Relaxed point defects in AlKO2 (I-42d)

Each is one defect in a periodic cell, named by the atoms that it adds and removes. Nearby atoms may have rearranged, and its site needn't be the most stable one. Unless it was free, the lattice is the bulk crystal's, which may come from another functional.

One K vacancy (Al16K15O32), relaxed in r2SCAN:
63
Lattice="5.4651 5.4651 -7.6872 5.4651 -5.4651 -7.6872 -5.4651 -5.4651 -7.6872" pbc="T T T"
O 3.179 -6.875 -18.239
O 2.2 -4.107 -18.249
K 5.43 -3.022 -17.566
Al 2.728 -5.483 -17.292
O 1.359 -6.016 -16.327
O 4.058 -4.975 -16.273
K 2.756 -2.677 -15.39
K 8.142 -2.709 -15.359
O 0.49 -9.523 -14.476
O -0.49 -1.407 -14.476
O -0.551 -6.824 -14.422
O 0.551 -4.106 -14.422
O 5.97 -4.084 -14.404
O 4.864 -1.326 -14.371
Al -0.018 -8.193 -13.456
K 2.734 -5.444 -13.472
Al 0.018 -2.737 -13.456
Al 5.449 -2.708 -13.454
K 2.443 0.035 -13.182
K 8.487 -0.035 -13.182
O -1.41 -8.644 -12.51
O 1.358 -7.665 -12.5
O -1.358 -3.265 -12.5
O 1.41 -2.286 -12.51
O 6.856 -2.184 -12.548
O 4.148 -3.287 -12.426
Al 2.75 -8.17 -11.556
K 5.465 0 -11.641
Al 2.76 -2.75 -11.506
K 0 -5.465 -11.421
O 3.287 -6.782 -10.636
O -3.287 -4.148 -10.636
O 3.265 -1.358 -10.561
O 2.286 1.41 -10.552
O -2.184 -6.856 -10.514
O 2.184 -4.074 -10.514
K 0.035 -2.443 -9.879
Al 2.708 -5.481 -9.607
Al -2.708 -5.449 -9.607
K 5.486 -2.734 -9.589
Al 2.737 0.018 -9.605
K 5.444 2.734 -9.589
O 1.326 -6.066 -8.691
O -4.084 -5.97 -8.657
O 4.084 -4.96 -8.657
O -1.326 -4.864 -8.691
O 1.407 -0.49 -8.586
O 4.106 0.551 -8.64
Al 0 -5.465 -7.687
K -2.677 -2.756 -7.672
K 2.709 -2.788 -7.702
Al 0 0 -7.665
Al 5.465 0 -7.687
O 0.601 -4.139 -6.684
O -0.505 -1.381 -6.717
Al 0.016 -2.757 -5.767
K 2.731 -0.021 -5.785
O -1.391 -3.281 -4.861
O 1.317 -2.178 -4.738
Al 2.715 2.705 -3.869
Al 2.705 -2.715 -3.819
K 0 0 -3.844
Al 0 0 -0.022
